Relaxed structures from a DFT study of In on W's site in W (Im-3m)

They can include metastable forms and reference structures, such as a clean host or a free molecule. Learned potentials proposed many of the starting structures, and made any amorphous part.

A periodic cell (InW215), relaxed in r2SCAN:
216
Lattice="-9.507 9.507 9.507 9.507 -9.507 9.507 9.507 9.507 -9.507" pbc="T T T"
W 7.884 7.884 -7.884
W 6.334 6.334 -6.334
W 9.507 6.329 -6.329
W 6.329 9.507 -6.329
W 4.753 4.753 -4.753
W 7.923 4.754 -4.754
W 11.091 4.754 -4.754
W 4.754 7.923 -4.754
W 4.754 11.091 -4.754
W 7.922 7.922 -4.744
W 3.173 3.173 -3.173
W 6.336 3.168 -3.168
W 9.507 3.168 -3.168
W 12.678 3.168 -3.168
W 3.168 6.336 -3.168
W 6.339 6.339 -3.171
W 9.507 6.338 -3.167
W 3.168 9.507 -3.168
W 6.338 9.507 -3.167
W 3.168 12.678 -3.168
W 1.623 1.623 -1.623
W 4.763 1.585 -1.585
W 7.924 1.584 -1.584
W 11.09 1.584 -1.584
W 14.251 1.585 -1.585
W 1.585 4.763 -1.585
W 4.753 4.753 -1.584
W 7.922 4.753 -1.585
W 11.092 4.753 -1.585
W 1.584 7.924 -1.584
W 4.753 7.922 -1.585
W 7.923 7.923 -1.583
W 1.584 11.09 -1.584
W 4.753 11.092 -1.585
W 1.585 14.251 -1.585
In 0 0 0
W 3.149 0 0
W 6.331 0 0
W 9.507 0 0
W 12.683 0 0
W 15.865 0 0
W 0 3.149 0
W 3.178 3.178 0
W 6.34 3.169 0
W 9.507 3.169 0
W 12.674 3.169 0
W 0 6.331 0
W 3.169 6.34 0
W 6.339 6.339 0
W 9.507 6.338 0
W 0 9.507 0
W 3.169 9.507 0
W 6.338 9.507 0
W 0 12.683 0
W 3.169 12.674 0
W 0 15.865 0
W 1.623 -1.623 1.623
W 4.763 -1.585 1.585
W 7.924 -1.584 1.584
W 11.09 -1.584 1.584
W 14.251 -1.585 1.585
W -1.623 1.623 1.623
W 1.623 1.623 1.623
W 4.763 1.585 1.585
W 7.924 1.584 1.584
W 11.09 1.584 1.584
W 14.251 1.585 1.585
W -1.585 4.763 1.585
W 1.585 4.763 1.585
W 4.753 4.753 1.584
W 7.922 4.753 1.585
W 11.092 4.753 1.585
W -1.584 7.924 1.584
W 1.584 7.924 1.584
W 4.753 7.922 1.585
W 7.923 7.923 1.583
W -1.584 11.09 1.584
W 1.584 11.09 1.584
W 4.753 11.092 1.585
W -1.585 14.251 1.585
W 1.585 14.251 1.585
W 0 0 3.149
W 3.173 -3.173 3.173
W 6.336 -3.168 3.168
W 9.507 -3.168 3.168
W 12.678 -3.168 3.168
W 3.178 0 3.178
W 6.34 0 3.169
W 9.507 0 3.169
W 12.674 0 3.169
W -3.173 3.173 3.173
W 0 3.178 3.178
W 3.173 3.173 3.173
W 6.336 3.168 3.168
W 9.507 3.168 3.168
W 12.678 3.168 3.168
W -3.168 6.336 3.168
W 0 6.34 3.169
W 3.168 6.336 3.168
W 6.339 6.339 3.171
W 9.507 6.338 3.167
W -3.168 9.507 3.168
W 0 9.507 3.169
W 3.168 9.507 3.168
W 6.338 9.507 3.167
W -3.168 12.678 3.168
W 0 12.674 3.169
W 3.168 12.678 3.168
W 7.922 7.922 4.744
W 4.753 -4.753 4.753
W 7.923 -4.754 4.754
W 11.091 -4.754 4.754
W 1.585 -1.585 4.763
W 4.753 -1.584 4.753
W 7.922 -1.585 4.753
W 11.092 -1.585 4.753
W -1.585 1.585 4.763
W 1.585 1.585 4.763
W 4.753 1.584 4.753
W 7.922 1.585 4.753
W 11.092 1.585 4.753
W -4.753 4.753 4.753
W -1.584 4.753 4.753
W 1.584 4.753 4.753
W 4.753 4.753 4.753
W 7.923 4.754 4.754
W 11.091 4.754 4.754
W -4.754 7.923 4.754
W -1.585 7.922 4.753
W 1.585 7.922 4.753
W 4.754 7.923 4.754
W -4.754 11.091 4.754
W -1.585 11.092 4.753
W 1.585 11.092 4.753
W 4.754 11.091 4.754
W 6.334 -6.334 6.334
W 9.507 -6.329 6.329
W 3.168 -3.168 6.336
W 6.339 -3.171 6.339
W 9.507 -3.167 6.338
W 0 0 6.331
W 3.169 0 6.34
W 6.339 0 6.339
W 9.507 0 6.338
W -3.168 3.168 6.336
W 0 3.169 6.34
W 3.168 3.168 6.336
W 6.339 3.171 6.339
W 9.507 3.167 6.338
W -6.334 6.334 6.334
W -3.171 6.339 6.339
W 0 6.339 6.339
W 3.171 6.339 6.339
W 6.334 6.334 6.334
W 9.507 6.329 6.329
W -6.329 9.507 6.329
W -3.167 9.507 6.338
W 0 9.507 6.338
W 3.167 9.507 6.338
W 6.329 9.507 6.329
W 7.884 -7.884 7.884
W 4.754 -4.754 7.923
W 7.922 -4.744 7.922
W 1.584 -1.584 7.924
W 4.753 -1.585 7.922
W 7.923 -1.583 7.923
W -1.584 1.584 7.924
W 1.584 1.584 7.924
W 4.753 1.585 7.922
W 7.923 1.583 7.923
W 7.922 4.744 7.922
W -4.754 4.754 7.923
W -1.585 4.753 7.922
W 1.585 4.753 7.922
W 4.754 4.754 7.923
W -7.884 7.884 7.884
W -4.744 7.922 7.922
W -1.583 7.923 7.923
W 1.583 7.923 7.923
W 4.744 7.922 7.922
W 7.884 7.884 7.884
W 6.329 -6.329 9.507
W 3.168 -3.168 9.507
W 6.338 -3.167 9.507
W 0 0 9.507
W 3.169 0 9.507
W 6.338 0 9.507
W -3.168 3.168 9.507
W 0 3.169 9.507
W 3.168 3.168 9.507
W 6.338 3.167 9.507
W -6.329 6.329 9.507
W -3.167 6.338 9.507
W 0 6.338 9.507
W 3.167 6.338 9.507
W 6.329 6.329 9.507
W 4.754 -4.754 11.091
W 1.584 -1.584 11.09
W 4.753 -1.585 11.092
W -1.584 1.584 11.09
W 1.584 1.584 11.09
W 4.753 1.585 11.092
W -4.754 4.754 11.091
W -1.585 4.753 11.092
W 1.585 4.753 11.092
W 4.754 4.754 11.091
W 3.168 -3.168 12.678
W 0 0 12.683
W 3.169 0 12.674
W -3.168 3.168 12.678
W 0 3.169 12.674
W 3.168 3.168 12.678
W 1.585 -1.585 14.251
W -1.585 1.585 14.251
W 1.585 1.585 14.251
W 0 0 15.865
